Relaxed structures: amorphous SiO2/HfO2 with an oxide layer of 50% Na and 50% V

Each slab has the added oxide between SiO2 below and HfO2 above. Learned potentials melted, quenched and relaxed it. DFT then relaxed only its middle, for up to 12 steps.

A slab (Hf24Na4O108Si24V4), relaxed in r2SCAN:
164
Lattice="10.5 0 0 0 10.5 0 0 0 29" pbc="T T F"
O 6.786 10.088 5.285
O 1.712 0.873 5.413
O 9.535 0.22 5.49
O 4.285 0.281 5.478
O 4.627 8.132 5.544
O 7.779 2.079 5.844
O 3.583 2.873 5.837
O 4.343 5.45 5.792
O 2.183 6.984 5.86
Si 5.308 9.598 5.896
Si 8.001 0.454 6.023
Si 3.167 1.306 6.046
Si 0.483 0.132 6.225
O 9.868 6.897 6.169
Si 3.774 6.914 6.256
O 8.024 4.979 6.436
O 0.832 9.074 6.498
Si 4.42 4.039 6.62
Si 0.841 7.464 6.647
Si 7.532 3.424 6.768
O 5.934 3.531 6.826
Si 8.569 6.41 7.059
O 7.524 7.674 7.3
O 5.565 9.463 7.493
O 7.997 10.326 7.552
O 0.487 0.898 7.672
O 3.092 1.121 7.651
O 3.866 6.94 7.9
O 8.294 2.97 8.119
O 3.903 4.361 8.134
Si 7.041 9.083 8.054
O 1.005 6.893 8.171
Si 1.804 0.98 8.616
O 9.058 6.115 8.569
Si 3.947 5.738 9.007
O 6.479 1.452 9.346
Si 10.372 6.684 9.342
O 1.475 2.219 9.602
Si 7.571 2.634 9.59
O 6.937 9.244 9.648
O 2.107 10.214 9.611
O 2.639 5.819 9.846
O 5.316 5.911 9.872
O 10.026 8.076 10.06
Si 6.212 0.101 10.218
O 4.646 10.401 10.273
O 6.883 3.905 10.374
O 0.267 5.624 10.559
O 8.592 2.031 10.72
Si 3.155 10.309 10.855
Si 6.014 5.108 11.118
Si 1.794 5.366 11.102
Si 1.648 2.319 11.212
O 2.071 3.836 11.482
O 9.459 10.138 11.482
O 2.852 1.264 11.603
Si 9.895 8.574 11.619
O 6.854 0.318 11.7
Si 8.431 0.815 11.854
O 3.179 9.128 11.915
O 4.749 4.626 12.04
O 0.367 2.091 12.14
Na 9.19 4.014 12.065
O 7.024 5.941 12.052
O 2.432 6.166 12.317
O 8.714 7.781 12.353
O 0.796 8.357 12.366
Si 3.784 5.56 13.037
Si 7.939 6.682 13.268
O 8.613 1.301 13.364
Na 4.313 1.551 13.426
Na 5.473 8.841 13.485
V 2.145 9.012 13.464
O 4.593 6.809 13.627
O 8.894 5.492 13.788
O 1.131 10.312 13.869
Hf 0.114 1.537 14.078
O 3.551 9.946 14.284
O 3.264 4.834 14.366
O 7.199 7.486 14.453
O 1.652 2.634 14.708
O 2.273 7.912 14.815
O 9.523 2.921 15.095
O 10.045 8.311 15.106
O 6.698 2.912 15.228
O 4.261 2.535 15.414
V 9.582 4.76 15.404
O 7 10.301 15.508
O 0.604 5.218 15.632
Hf 3.948 6.279 15.604
Hf 7.982 1.489 15.717
O 9.88 0.425 15.757
V 2.66 2.337 16.043
O 4.866 8.221 15.953
Si 5.481 3.405 16.133
O 5.268 4.974 16.155
Hf 3.156 9.247 16.199
Hf 6.871 8.4 16.285
O 2.492 0.727 16.4
V 10.147 9.265 16.355
O 8.745 5.066 16.74
O 1.251 9.075 17.134
O 3.058 6.743 17.332
O 8.756 8.793 17.309
O 2.548 3.153 17.529
O 6.752 6.821 17.481
O 8.037 1.964 17.619
O 5.393 2.875 17.675
O 6.498 9.634 18.209
O 3.558 9.711 18.204
O 10.238 10.313 18.967
Hf 6.836 2.507 19.067
Hf 1.627 9.806 19.119
O 4.743 4.889 19.198
Hf 8.382 9.625 19.231
Hf 3.651 2.973 19.28
Hf 6.453 6.229 19.251
Hf 3.243 6.316 19.265
O 4.889 7.613 19.548
Hf 5.028 9.755 19.497
O 5.057 1.37 19.604
Na 10.41 2.359 19.564
O 7.324 4.367 19.738
O 2.239 1.132 19.773
O 2.336 4.469 19.84
O 2.074 7.981 19.845
O 7.629 0.852 19.919
O 7.626 7.887 19.894
O 3.638 2.719 21.472
O 8.889 2.715 21.469
O 3.639 6.217 21.471
O 8.888 6.213 21.469
O 3.638 9.716 21.471
O 8.887 9.713 21.47
O 1.11 2.715 21.668
O 6.361 2.714 21.666
O 1.11 6.216 21.666
O 6.359 6.214 21.665
O 1.11 9.716 21.667
O 6.359 9.714 21.665
Hf 2.222 0.966 21.955
Hf 7.472 0.964 21.951
Hf 2.223 4.467 21.955
Hf 7.473 4.464 21.951
Hf 2.224 7.966 21.954
Hf 7.472 7.965 21.952
Hf 4.887 2.714 23.057
Hf 10.135 2.714 23.055
Hf 4.886 6.213 23.055
Hf 10.135 6.213 23.055
Hf 4.887 9.713 23.056
Hf 10.137 9.713 23.056
O 3.589 0.967 23.429
O 8.838 0.967 23.427
O 3.589 4.471 23.431
O 8.839 4.466 23.428
O 3.59 7.967 23.43
O 8.839 7.965 23.427
O 0.781 0.964 23.479
O 6.031 0.964 23.478
O 0.78 4.464 23.477
O 6.031 4.463 23.477
O 0.781 7.965 23.479
O 6.032 7.963 23.475

A slab (Hf24Na4O108Si24V4), relaxed in r2SCAN:
164
Lattice="10.5 0 0 0 10.5 0 0 0 29" pbc="T T F"
O 7.659 10.104 5.25
O 9.969 1.146 5.347
O 10.209 9.089 5.259
O 5.078 9.391 5.324
O 5.818 1.536 5.364
O 4.571 6.675 5.44
O 2.568 8.235 5.46
O 1.618 2.688 5.61
Si 6.171 0 5.825
O 4.926 4.071 5.811
Si 9.177 10.267 5.78
O 2.42 5.132 5.851
Si 4.148 8.184 5.914
O 7.561 3.459 5.999
Si 1.2 8.951 5.974
O 1.77 10.483 5.985
Si 0.911 1.338 6.116
Si 6.017 2.934 6.204
Si 4.015 5.354 6.229
Si 1.333 4.062 6.444
O 10.188 4.301 6.451
Si 8.727 3.839 7.088
O 0.701 8.116 7.278
O 9.097 10.41 7.42
O 6.209 0.022 7.455
O 4.386 8.223 7.536
O 0.667 1.459 7.715
O 5.759 2.565 7.774
O 4.184 5.686 7.837
O 8.077 5.046 7.949
O 1.819 3.884 7.966
O 8.884 2.545 8.062
Si 9.695 1.157 8.306
Si 5.887 1.155 8.565
Si 4.749 7.035 8.597
O 1.124 6.165 8.805
O 6.361 6.863 8.807
Si 0.97 7.788 8.812
O 4.326 0.737 9.068
Si 1.505 4.691 9.303
Si 7.386 5.718 9.264
O 2.241 8.554 9.388
O 0.386 3.61 9.79
O 9.942 1.122 9.944
O 10.319 8.013 9.917
O 6.666 1.27 9.999
O 4.396 7.455 10.091
O 6.482 4.69 10.157
O 8.454 6.369 10.242
O 1.995 1.418 10.415
O 2.712 4.816 10.37
Si 3.476 0.749 10.463
Si 0.572 2.198 10.56
Si 3.141 8.254 10.71
Si 9.701 6.989 11.08
O 3.436 9.766 11.196
O 4.379 1.671 11.44
O 0.084 5.608 11.42
Si 5.994 1.605 11.499
Si 6.117 4.587 11.732
Si 3.051 5.496 11.825
O 2.654 7.115 11.777
Na 8.281 9.642 11.877
O 0.349 2.812 12.066
O 6.41 3.034 12.102
O 4.612 5.102 12.072
O 9.428 7.833 12.366
O 6.462 0.427 12.489
Si 0.455 4.425 12.485
O 7.215 5.392 12.629
O 2.025 4.747 12.862
O 9.937 4.551 13.739
V 8.286 5.199 14.015
V 6.062 10.436 14.24
O 4.078 6.912 14.288
O 7.115 9 14.309
O 8.467 6.741 14.744
Na 10.419 8.407 14.683
O 4.485 10.107 14.711
O 7.565 4.243 15.059
O 6.623 1.079 15.201
O 1.729 10.143 15.196
Si 7.54 7.913 15.478
V 4.407 6.904 15.849
Na 2.426 3.517 15.923
O 6.189 7.187 15.937
V 3.029 10.252 16.128
O 3.44 1.414 16.36
Na 6.238 2.957 16.404
O 3.813 5.351 16.38
O 8.621 8.606 16.404
O 3.617 8.431 16.466
O 2.357 10.189 17.967
O 4.908 3.302 18.165
O 7.647 3.299 18.21
O 10.133 3.31 18.196
O 2.409 3.36 18.208
O 10.138 6.743 18.189
O 4.907 6.84 18.244
O 10.133 10.388 18.183
O 7.68 6.725 18.296
O 4.82 10.309 18.253
O 7.648 10.409 18.312
O 2.425 6.801 18.372
Hf 3.758 1.614 18.523
Hf 8.931 8.578 18.474
Hf 3.718 5.09 18.559
Hf 3.737 8.506 18.636
Hf 8.972 1.562 18.665
Hf 8.98 5.059 18.651
Hf 1.062 3.32 19.731
Hf 1.031 10.303 19.692
Hf 6.307 3.321 19.761
Hf 1.008 6.809 19.751
Hf 6.324 6.814 19.76
Hf 6.281 10.316 19.76
O 10.427 8.579 19.92
O 5.189 1.591 19.995
O 5.188 5.054 19.986
O 2.452 1.497 20.099
O 10.431 1.562 20.059
O 10.411 5.041 20.057
O 5.197 8.556 20.058
O 7.713 1.612 20.245
O 2.44 5.012 20.212
O 7.714 5.018 20.231
O 7.71 8.562 20.166
O 2.433 8.663 20.202
O 1.298 3.31 21.879
O 6.549 3.313 21.883
O 1.303 6.813 21.881
O 6.552 6.811 21.882
O 1.301 10.315 21.881
O 6.552 10.314 21.883
O 3.827 3.312 22.081
O 9.077 3.311 22.078
O 3.83 6.811 22.079
O 9.08 6.812 22.076
O 3.83 10.312 22.079
O 9.078 10.312 22.085
Hf 2.716 1.561 22.364
Hf 7.966 1.562 22.368
Hf 2.716 5.062 22.366
Hf 7.966 5.061 22.365
Hf 2.718 8.562 22.365
Hf 7.967 8.561 22.367
Hf 0.053 3.31 23.466
Hf 5.301 3.311 23.47
Hf 0.052 6.81 23.466
Hf 5.304 6.81 23.469
Hf 0.056 10.31 23.47
Hf 5.303 10.312 23.468
O 1.351 1.562 23.838
O 6.6 1.563 23.841
O 1.348 5.061 23.836
O 6.599 5.06 23.839
O 1.35 8.563 23.837
O 6.6 8.56 23.839
O 4.158 1.562 23.892
O 9.41 1.563 23.894
O 4.157 5.062 23.894
O 9.408 5.062 23.889
O 4.16 8.562 23.891
O 9.409 8.559 23.893

A slab (Hf24Na4O108Si24V4), relaxed in r2SCAN:
164
Lattice="10.5 0 0 0 10.5 0 0 0 30" pbc="T T F"
O 7.376 3.233 5.431
O 6.539 0.26 5.839
Si 7.037 1.801 6.216
O 9.09 5.178 6.331
O 6.461 5.6 6.385
Si 7.638 4.477 6.472
O 8.537 1.467 6.744
O 4.227 7.091 6.845
O 10.352 9.984 6.801
O 6.605 8.215 6.904
O 0.634 2.072 7.024
O 5.668 2.308 6.956
O 10.481 7.232 7.059
Si 6.073 9.755 7.056
Si 5.798 6.813 7.214
O 4.453 9.65 7.193
Si 9.944 0.983 7.331
O 2.06 8.692 7.326
O 3.15 3.108 7.421
O 0.946 4.693 7.433
Si 10.15 5.696 7.457
Si 0.469 8.68 7.577
Si 3.575 8.362 7.663
Si 1.544 3.213 7.762
O 7.687 3.846 7.97
Si 4.573 2.698 8.082
O 6.627 10.364 8.472
O 5.784 6.479 8.822
O 9.738 0.863 8.931
O 9.519 5.755 8.95
O 4.537 1.378 9.038
O 5.279 3.87 8.997
O 0.088 8.867 9.159
O 1.504 2.949 9.35
O 3.736 7.984 9.252
Si 6.876 3.673 9.354
Si 5.978 0.838 9.603
O 6.973 2.127 9.862
Si 4.693 6.881 9.975
Si 10.4 10.287 9.986
O 7.326 4.867 10.307
Si 8.602 5.857 10.251
O 3.66 5.758 10.548
O 1.194 0.6 10.587
O 8.305 7.41 10.583
Si 1.569 2.204 10.801
O 5.908 10.478 10.945
O 9.522 9.745 11.241
O 5.473 7.435 11.301
O 9.489 5.229 11.408
O 3.043 2.369 11.483
O 0.419 2.847 11.765
Si 8.813 8.378 11.792
Si 2.952 5.819 12.022
O 1.361 5.935 11.953
Si 6.351 10.06 12.437
Si 10.374 5.923 12.538
O 5.594 3.047 12.591
O 8.336 2.975 12.553
O 7.506 8.928 12.567
O 3.322 7.265 12.7
O 9.813 7.455 12.729
Si 3.916 2.969 12.797
Si 4.868 7.741 12.795
O 3.441 4.546 12.865
Si 9.899 3.217 12.975
O 4.992 9.361 13.051
O 6.842 0.842 13.241
Si 6.957 2.461 13.277
O 10.238 4.715 13.646
Na 2.922 0.027 13.893
O 3.616 2.099 14.065
O 5.463 6.979 14.069
O 10.217 2.162 14.172
O 7.271 2.754 14.851
O 7.935 6.561 14.917
O 0.984 0.159 15.548
V 0.296 1.638 15.737
V 4.757 6.747 15.718
O 4.205 5.22 15.83
O 3.509 7.792 16.009
Na 3.977 2.995 16.114
O 1.455 2.653 16.294
O 8.055 4.505 16.503
V 7.885 6.32 16.477
V 7.654 2.84 16.591
O 9.238 1.893 16.811
Na 0.442 4.712 16.898
O 6.174 6.955 16.922
O 6.126 2.206 17.002
O 9.387 6.932 17.021
Na 1.961 9.342 17.023
O 7.78 3.115 18.624
O 4.086 3.111 18.737
O 0.752 0.618 18.769
O 4.127 0.638 18.814
O 0.685 3.126 18.813
O 0.789 5.856 18.848
O 7.705 5.852 18.812
O 7.715 8.325 18.845
O 0.825 8.356 18.751
O 4.142 8.362 18.805
O 7.682 0.654 18.922
O 4.165 5.89 18.885
Hf 5.887 1.874 19.088
Hf 9.466 1.873 19.135
Hf 5.933 7.185 19.13
Hf 9.495 7.198 19.116
Hf 2.42 1.958 19.227
Hf 2.49 7.157 19.295
Hf 4.203 4.493 20.314
Hf 7.705 4.516 20.301
Hf 7.7 9.734 20.333
Hf 0.724 9.763 20.328
Hf 4.205 9.765 20.332
Hf 0.672 4.499 20.363
O 5.972 3.371 20.452
O 9.405 3.353 20.562
O 5.932 8.632 20.572
O 9.509 8.653 20.554
O 2.436 3.375 20.652
O 2.455 8.621 20.688
O 5.894 0.645 20.777
O 2.433 0.665 20.799
O 9.515 0.654 20.775
O 2.449 5.879 20.844
O 5.967 5.893 20.77
O 9.465 5.898 20.759
O 0.705 4.745 22.474
O 4.199 4.746 22.473
O 7.702 4.75 22.468
O 0.7 9.996 22.471
O 4.208 9.997 22.469
O 7.699 9.998 22.471
O 0.701 2.021 22.671
O 4.205 2.021 22.664
O 7.702 2.026 22.655
O 0.705 7.271 22.666
O 4.202 7.273 22.662
O 7.702 7.274 22.663
Hf 2.452 0.908 22.953
Hf 5.954 0.906 22.953
Hf 9.45 0.908 22.954
Hf 2.453 6.156 22.958
Hf 5.951 6.158 22.953
Hf 9.452 6.159 22.953
Hf 7.702 3.492 24.05
Hf 0.702 3.494 24.058
Hf 4.204 3.491 24.055
Hf 0.702 8.742 24.054
Hf 4.204 8.742 24.053
Hf 7.701 8.743 24.055
O 2.452 4.784 24.432
O 5.951 4.783 24.424
O 9.45 4.786 24.425
O 2.452 10.035 24.422
O 5.951 10.034 24.429
O 9.447 10.036 24.426
O 2.454 2.343 24.481
O 5.957 2.341 24.478
O 9.447 2.344 24.481
O 2.454 7.594 24.481
O 5.951 7.592 24.48
O 9.452 7.594 24.48

A slab (Hf24Na4O108Si24V4), relaxed in r2SCAN:
164
Lattice="10.5 0 0 0 10.5 0 0 0 29" pbc="T T F"
O 6.931 1.698 5.103
O 6.355 4.455 5.333
O 7.755 9.486 5.327
O 8.863 3.273 5.452
O 6.727 7.056 5.602
Si 7.271 3.165 5.747
O 9.401 7.14 5.69
Si 6.895 0.259 5.905
O 0.881 2.665 5.94
O 5.298 10.439 5.907
O 4.234 6.1 6.017
Si 8.002 7.991 5.989
Si 5.842 5.8 6.148
O 1.516 6.285 6.156
O 3.029 1.208 6.525
O 3.01 3.944 6.547
Si 10.006 3.238 6.589
Si 2.876 5.554 6.741
Si 10.464 6.344 6.696
Si 2.219 2.569 6.859
O 10.113 4.796 7.035
Si 4.367 0.51 7.11
O 7.133 3.147 7.36
O 7.339 0.576 7.463
O 8.03 8.326 7.574
O 6.109 5.636 7.735
O 9.803 2.257 7.908
O 5.075 1.674 8.013
O 10.271 7.116 8.12
O 4.183 9.731 8.072
Si 6.678 1.872 8.23
O 2.779 5.827 8.341
O 1.797 2.549 8.439
Si 8.895 7.682 8.778
Si 0.354 2.232 9.148
Si 6.258 6.348 9.179
O 5.316 7.653 9.187
O 7.842 6.662 9.506
Si 4.889 9.196 9.473
O 7.021 2.163 9.75
O 9.479 8.756 9.815
Si 2.507 5.631 9.889
O 0.535 0.888 10.018
O 6.324 9.874 9.98
O 10.2 3.3 10.184
O 0.938 5.614 10.307
O 3.336 4.314 10.407
O 5.828 5.339 10.377
O 3.885 9.447 10.728
O 3.125 6.847 10.759
Si 6.756 2.391 11.326
Si 4.695 4.558 11.263
Si 9.649 8.724 11.415
Si 6.825 9.901 11.558
Si 0.605 0.787 11.661
O 5.363 3.145 11.678
Si 9.565 3.233 11.678
O 7.945 3.404 11.788
Si 0.405 5.891 11.819
O 9.887 7.173 11.89
O 6.825 0.952 12.028
O 8.236 9.243 11.958
O 0.299 9.706 11.959
O 9.894 1.757 12.239
O 1.925 1.299 12.334
Si 4.234 9.341 12.349
O 10.061 4.623 12.372
Si 3.168 6.642 12.395
O 5.819 8.94 12.366
O 4.33 5.487 12.564
Na 7.737 5.761 12.673
O 1.669 6.147 12.774
O 3.482 8.069 13.021
O 4.083 0.172 13.162
Hf 2.902 1.485 14.104
O 2.53 3.446 14.153
O 7.889 5.341 14.816
O 1.374 0.872 15.206
O 9.302 3.093 15.216
O 2.561 6.094 15.24
O 7.029 0.773 15.407
O 4.422 1.453 15.609
V 2.384 4.495 15.561
O 2.955 9.187 15.633
Na 9.298 0.886 15.875
V 8.229 4.123 15.875
Na 0.334 6.654 16.147
O 0.181 8.988 16.191
V 1.621 9.926 16.17
V 5.912 1.315 16.431
O 6.809 3.147 16.475
O 3.73 4.041 16.484
O 0.95 4.358 16.569
Na 3.784 7.461 16.791
O 8.693 4.769 17.526
O 5.938 10.439 17.645
O 1.667 10.269 17.886
O 1.518 7.496 18.038
O 5.781 7.609 18.068
O 8.908 10.217 18.084
O 5.434 2.249 18.228
O 1.907 2.332 18.207
O 8.89 7.666 18.155
O 9.011 2.432 18.277
Hf 3.678 3.456 18.406
Hf 0.225 3.589 18.386
Hf 0.074 8.935 18.429
Hf 7.225 8.977 18.455
Hf 7.079 3.64 18.572
O 5.244 4.756 18.725
O 2.439 4.813 19.023
O 0.018 5.193 19.558
Hf 1.976 0.941 19.712
Hf 8.961 1.022 19.729
Hf 8.927 6.378 19.715
Hf 1.846 6.516 19.704
Hf 5.551 6.489 19.675
Hf 5.356 0.872 19.757
O 3.688 10.374 19.756
O 7.356 5.184 19.851
O 0.207 10.36 19.931
O 7.136 10.334 19.966
O 3.705 7.256 20.142
O 0.214 2.413 20.18
O 3.715 2.39 20.203
O 7.199 2.396 20.173
O 0.101 7.714 20.206
O 7.22 7.728 20.197
O 8.937 1.232 21.85
O 5.44 6.489 21.848
O 8.943 6.482 21.848
O 1.939 1.238 21.853
O 5.442 1.239 21.852
O 1.933 6.487 21.851
O 1.94 3.763 22.041
O 5.439 3.765 22.039
O 8.939 3.758 22.044
O 1.939 9.013 22.042
O 5.439 9.015 22.04
O 8.941 9.01 22.041
Hf 0.19 2.644 22.333
Hf 3.689 2.648 22.334
Hf 7.188 2.645 22.335
Hf 0.189 7.893 22.334
Hf 3.688 7.899 22.331
Hf 7.188 7.896 22.329
Hf 1.939 5.231 23.432
Hf 5.439 5.232 23.43
Hf 8.939 5.23 23.433
Hf 1.939 10.48 23.434
Hf 5.44 10.481 23.433
Hf 8.939 10.479 23.433
O 0.187 1.27 23.805
O 3.689 1.273 23.804
O 7.19 1.272 23.809
O 0.186 6.521 23.809
O 3.687 6.523 23.8
O 7.188 6.524 23.801
O 0.19 4.08 23.859
O 3.69 4.082 23.859
O 7.186 4.082 23.859
O 0.19 9.329 23.861
O 3.69 9.331 23.86
O 7.188 9.331 23.856

A slab (Hf24Na4O108Si24V4), relaxed in r2SCAN:
164
Lattice="10.5 0 0 0 10.5 0 0 0 29" pbc="T T F"
O 0.493 5.216 5.125
O 2.573 7.153 5.313
O 10.473 7.84 5.568
O 10.097 2.412 5.728
Si 1.056 6.641 5.75
O 5.292 7.533 5.832
O 3.752 9.564 5.865
O 7.954 8.522 5.978
Si 0.107 3.94 6.117
O 7.368 5.939 6.192
Si 3.743 7.962 6.165
O 5.491 1.182 6.331
Si 6.806 7.455 6.448
Si 9.496 8.738 6.52
O 10.063 10.273 6.455
O 2.925 1.389 6.604
Si 4.159 0.345 6.757
Si 9.605 1.288 6.837
O 1.523 3.655 6.821
O 8.011 1.134 6.865
O 6.892 3.44 6.985
O 9.396 4.462 7.054
Si 7.82 4.749 7.218
Si 6.64 1.864 7.262
O 1.114 6.364 7.342
Si 2.595 2.684 7.494
O 3.295 7.754 7.729
O 3.906 3.559 7.814
O 6.683 7.696 8.06
O 9.544 8.254 8.081
O 10.08 1.79 8.331
O 5.128 5.672 8.281
O 4.412 10.347 8.293
Si 2.109 6.927 8.474
O 7.615 5.301 8.736
O 6.284 1.548 8.828
O 2.072 2.208 8.931
Si 4.027 4.717 8.934
Si 6.416 6.373 8.944
O 2.722 5.622 9.226
Si 0.565 2.325 9.533
O 1.242 7.756 9.543
Si 10.155 8.191 9.548
Si 5.282 0.438 9.574
O 0.175 3.817 10.072
O 10.119 9.692 10.096
O 4.518 4.056 10.3
O 5.951 6.893 10.372
O 9.279 7.172 10.394
O 5.924 9.665 10.382
O 4.715 1.426 10.756
O 0.438 1.425 10.854
Na 8.096 1.379 11.073
Si 6.126 8.248 11.259
Si 4.896 2.935 11.385
Si 0.262 10.405 11.417
O 6.493 3.209 11.742
Si 10.48 4.242 11.665
O 7.607 8.157 11.821
Si 8.812 6.905 11.977
O 9.087 3.418 12.08
O 10.201 5.773 12.082
O 1.424 9.675 12.143
O 7.702 5.666 12.327
O 9.422 0.03 12.394
O 1.352 3.8 12.406
Na 1.35 7.419 12.393
O 5.01 8.078 12.421
O 3.918 3.123 12.649
Si 7.655 4.066 12.566
O 3.234 5.667 12.783
Si 2.738 4.13 13.21
O 9.509 7.888 13.2
V 4.099 7.026 13.574
Si 9.096 9.444 13.564
O 7.497 9.749 13.866
O 7.388 3.633 14.107
O 2.906 7.989 14.127
Na 2.009 10.097 14.265
O 2.514 4.033 14.772
O 9.935 9.882 14.895
O 4.809 6.519 14.988
O 3.201 1.31 15.154
V 6.463 10.027 15.239
O 5.891 1.109 15.43
O 5.157 9.064 15.383
O 9.482 4.524 15.6
V 8.232 3.525 15.668
O 2.229 6.42 16.211
V 4.241 1.507 16.346
O 8.668 1.922 16.309
O 2.491 9.331 16.409
Na 10.432 6.496 16.461
Hf 3.626 7.754 16.537
O 7.619 9.656 16.538
O 4.292 3.131 16.691
Hf 2.682 4.589 16.719
Hf 9.597 10.49 16.768
O 7.197 3.962 16.986
O 10.454 8.86 17.692
O 0.553 0.931 17.804
O 3.361 0.891 17.804
O 1.097 4.351 17.825
O 4.053 5.425 17.977
O 5.32 8.411 17.954
O 5.915 1.031 18.136
Hf 7.422 2.453 18.286
Hf 1.959 9.86 18.261
O 2.786 7.931 18.527
Hf 6.902 9.583 18.52
O 8.489 0.598 18.61
O 9.433 6.179 18.564
O 9.039 3.084 19.229
Hf 10.48 4.702 19.395
O 8.137 8.46 19.433
Hf 9.991 7.89 19.48
Hf 4.422 1.199 19.612
Hf 4.771 4.572 19.6
Hf 10.212 1.353 19.654
O 3.605 2.981 19.717
Hf 4.373 8.192 19.723
O 6.211 3.092 19.834
O 3.268 10.043 19.878
O 0.549 9.916 20.031
O 5.447 6.455 20.142
O 0.846 2.856 20.177
O 0.82 6.409 20.19
O 5.789 9.877 20.157
O 4.731 1.173 21.766
O 9.982 1.17 21.762
O 4.731 4.677 21.769
O 9.983 4.671 21.758
O 4.731 8.173 21.769
O 9.98 8.171 21.759
O 2.011 1.17 21.966
O 7.261 1.169 21.953
O 2.013 4.668 21.963
O 7.262 4.67 21.954
O 2.012 8.171 21.964
O 7.258 8.167 21.96
Hf 0.899 2.919 22.248
Hf 6.146 2.919 22.244
Hf 0.899 6.419 22.244
Hf 0.898 9.919 22.247
Hf 6.146 9.919 22.246
Hf 6.144 6.417 22.252
Hf 8.732 1.167 23.345
Hf 8.734 4.667 23.343
Hf 8.735 8.166 23.345
Hf 3.486 1.169 23.354
Hf 3.484 4.669 23.355
Hf 3.484 8.17 23.356
O 4.782 2.923 23.721
O 10.03 2.922 23.718
O 4.781 6.42 23.73
O 10.03 6.417 23.715
O 4.783 9.922 23.725
O 10.031 9.916 23.719
O 2.339 2.92 23.78
O 7.588 2.917 23.767
O 2.338 6.42 23.775
O 7.589 6.415 23.773
O 2.34 9.92 23.779
O 7.59 9.92 23.768

A slab (Hf24Na4O108Si24V4), relaxed in r2SCAN:
164
Lattice="10.5 0 0 0 10.5 0 0 0 29" pbc="T T F"
O 1.396 0.926 5.273
O 4.021 1.155 5.315
O 2.792 8.955 5.32
O 6.609 2.054 5.469
O 0.823 3.657 5.579
Si 2.76 0.124 5.733
O 9.337 1.757 5.721
O 4.731 3.863 5.843
O 4.261 6.503 5.77
Si 0.438 2.083 5.963
Si 5.057 2.26 6.001
O 1.676 6.366 6.168
Si 2.963 7.455 6.151
O 9.622 5.495 6.38
Si 7.914 2.068 6.474
Si 0.707 5.04 6.517
Si 5.08 5.308 6.568
O 6.716 5.609 6.581
O 8.079 3.522 7.178
Si 8.201 5.135 7.15
O 2.84 0.066 7.353
O 0.707 1.94 7.545
O 5.08 1.998 7.614
O 3.342 8.028 7.628
O 7.493 1.018 7.664
O 5.368 9.921 7.927
O 1.086 4.467 8.029
O 4.499 5.243 8.098
Si 3.788 9.513 8.121
Si 6.01 0.874 8.343
O 8.447 5.785 8.607
Si 0.792 3.009 8.748
O 6.266 6.822 9.229
O 8.322 8.528 9.308
Si 5.423 5.434 9.445
O 2.075 2.558 9.617
Si 7.824 6.984 9.571
O 10.008 3.042 9.749
O 3.297 9.679 9.683
O 6.299 4.126 9.8
O 9.27 0.489 9.94
O 5.972 0.965 9.914
Si 8.746 9.564 10.518
Si 9.173 1.949 10.681
O 4.587 5.839 10.739
O 2.248 4.824 10.753
O 4.406 3.013 10.851
Si 2.842 3.255 10.85
O 7.76 2.596 11.013
Na 10.28 5.102 10.998
O 2.818 7.609 11.129
Si 6.105 3.096 11.172
O 8.174 6.728 11.15
Si 3.439 9.129 11.205
Si 6.054 0.203 11.367
Si 3.155 6.051 11.37
O 9.744 8.731 11.497
O 5.013 9.477 11.52
O 7.486 9.969 11.464
O 9.98 1.702 12.083
O 2.322 2.57 12.248
O 5.893 1.55 12.256
O 6.125 4.205 12.384
Si 9.068 7.493 12.367
O 2.719 9.78 12.524
O 3.131 5.674 12.92
O 10.012 6.321 12.873
V 0.74 2.477 13.066
O 0.215 4.071 13.217
Na 4.115 1.879 13.667
O 8.376 8.174 13.674
Si 6.253 4.627 13.917
O 4.015 7.945 13.95
O 7.666 5.422 14.064
Si 3.018 9.258 14.086
Si 3.642 6.404 14.261
Na 7.587 1.794 14.362
V 9.41 5.025 14.357
O 0.954 1.773 14.492
O 5.035 5.567 14.606
O 5.969 3.33 14.818
O 1.677 8.789 14.818
O 3.893 10.412 14.836
O 9.138 3.558 15.045
O 7.915 10.298 15.311
O 2.515 6.229 15.363
V 8.231 8.721 15.371
O 10.054 5.993 15.571
O 3.957 2.115 16.02
O 6.839 7.934 16.009
Hf 1.04 7.387 16.157
Na 0.105 2.469 16.484
Hf 4.778 3.971 16.477
O 9.63 8.564 16.484
V 4.284 0.508 16.59
O 4.157 9.132 17.087
O 4.396 5.842 17.199
O 5.812 0.66 17.278
O 6.398 3.738 17.404
Hf 5.483 7.585 17.476
O 1.476 8.74 17.645
O 1.314 6.168 17.823
O 3.138 0.729 18.011
O 10.168 0.76 18.057
O 3.435 3.623 18.152
O 10.119 3.702 18.407
O 6.688 6.251 18.515
Hf 10.264 9.357 18.577
O 6.555 8.783 18.766
Hf 3.086 9.27 18.908
Hf 3.261 5.564 18.98
Hf 10.386 5.517 19.114
O 3.922 7.488 19.081
O 9.423 7.454 19.053
Hf 6.621 0.549 19.33
Hf 6.711 3.923 19.296
O 7.944 2.205 19.41
Hf 10.062 2.05 19.525
Hf 3.37 2.074 19.52
O 5.432 2.27 19.601
Hf 7.548 7.375 19.785
O 1.487 2.276 19.919
O 1.334 9.75 19.892
O 8.486 9.997 19.88
O 4.74 10.257 19.901
O 4.942 4.842 19.95
O 1.565 4.999 19.99
O 8.402 5.061 19.954
O 3.216 0.96 21.537
O 6.705 0.961 21.537
O 10.206 0.96 21.534
O 3.214 6.209 21.535
O 6.708 6.211 21.535
O 10.21 6.211 21.534
O 3.212 3.679 21.726
O 6.714 3.681 21.727
O 10.21 3.68 21.724
O 3.209 8.931 21.735
O 6.704 8.93 21.736
O 10.206 8.932 21.738
Hf 1.462 4.794 22.012
Hf 4.962 4.797 22.012
Hf 8.461 4.795 22.014
Hf 1.457 10.042 22.019
Hf 4.957 10.047 22.024
Hf 8.454 10.044 22.021
Hf 3.21 2.208 23.119
Hf 6.71 2.209 23.121
Hf 10.208 2.208 23.118
Hf 3.208 7.455 23.124
Hf 6.704 7.455 23.125
Hf 10.207 7.454 23.124
O 1.458 0.908 23.491
O 4.958 0.912 23.5
O 8.455 0.909 23.493
O 1.459 3.35 23.537
O 4.96 3.355 23.539
O 8.463 3.353 23.543
O 1.457 6.155 23.49
O 4.959 6.157 23.494
O 8.458 6.157 23.492
O 1.458 8.598 23.547
O 8.454 8.599 23.548
O 4.955 8.602 23.553
